Relaxed surfaces of MoSi (Pm-3m)

Miller indices refer to the conventional cell with roughly a = 3.0 Å. A slab's termination, or an adsorbate's site, needn't be the most stable one. Unless it was free, the lattice is the bulk crystal's, which may come from another functional.

A (110) slab (7 Mo and 7 Si atoms, net moment 0.7 μB), relaxed in r2SCAN with the first 6 atoms held:
14
Lattice="3.0291 0 0 0 4.2837 0 0 0 27.4312" pbc="T T F"
Si 1.515 0 11.574
Mo 0 2.142 11.574
Mo 0 0 13.716
Si 1.515 2.142 13.716
Si 1.515 0 15.857
Mo 0 2.142 15.857
Si 1.515 0 7.067
Mo 0 2.142 7.441
Mo 0 0 9.154
Si 1.515 2.142 9.535
Si 1.515 2.142 17.896
Mo 0 0 18.277
Mo 0 2.142 19.99
Si 1.515 0 20.364

A (211) slab (18 Mo and 18 Si atoms), relaxed in r2SCAN with the first 16 atoms held:
36
Lattice="5.2465 0 0 0 8.5675 0 0 0 25.7095" pbc="T T F"
Si 0.874 2.142 11
Mo 3.498 2.142 11
Si 0.874 6.426 11
Mo 3.498 6.426 11
Mo 1.749 0 12.236
Si 4.372 0 12.236
Mo 1.749 4.284 12.236
Si 4.372 4.284 12.236
Mo 0 2.142 13.473
Si 2.623 2.142 13.473
Mo 0 6.426 13.473
Si 2.623 6.426 13.473
Si 0.874 0 14.71
Mo 3.498 0 14.71
Si 0.874 4.284 14.71
Mo 3.498 4.284 14.71
Si 1.329 0.427 7.521
Mo 3.933 0.011 7.664
Si 5.076 2.165 8.379
Si 4.077 6.166 8.407
Mo 1.464 6.664 8.501
Mo 2.483 2.377 8.79
Si 2.456 4.673 9.651
Mo 5.169 4.26 9.753
Si 2.476 8.519 9.829
Mo 5.096 8.463 9.791
Mo 1.899 2.246 15.919
Si 4.519 2.191 15.881
Mo 1.826 6.449 15.956
Si 4.539 6.036 16.059
Mo 4.512 8.333 16.92
Mo 0.285 4.046 17.208
Si 2.918 4.543 17.302
Si 1.919 8.545 17.33
Mo 3.063 2.13 18.046
Si 0.419 1.715 18.188

A (210) slab (16 Mo and 16 Si atoms), relaxed in r2SCAN with the first 10 atoms held:
32
Lattice="6.0581 0 0 0 6.7732 0 0 0 25.4171" pbc="T T F"
Si 1.515 4.741 11.354
Si 4.544 4.741 11.354
Mo 0 0 12.031
Mo 3.029 0 12.031
Si 1.515 2.032 12.709
Si 4.544 2.032 12.709
Mo 0 4.064 13.386
Mo 3.029 4.064 13.386
Si 1.515 6.096 14.063
Si 4.544 6.096 14.063
Si 1.515 6.565 7.72
Mo 3.071 1.677 8.295
Mo 6.016 1.677 8.295
Si 1.515 3.617 8.444
Si 4.544 3.717 8.388
Mo 0.006 5.442 9.359
Mo 3.023 5.442 9.359
Si 4.544 0.516 10.064
Si 1.515 0.582 10.135
Mo 0.011 2.658 10.479
Mo 3.018 2.658 10.479
Mo 3.04 1.406 14.938
Mo 6.048 1.406 14.938
Si 4.544 3.482 15.282
Si 1.515 3.548 15.354
Mo 3.035 5.395 16.058
Mo 6.052 5.395 16.058
Si 1.515 0.347 17.029
Si 4.544 0.447 16.973
Mo 0.042 2.387 17.122
Mo 2.987 2.387 17.122
Si 4.544 4.272 17.697
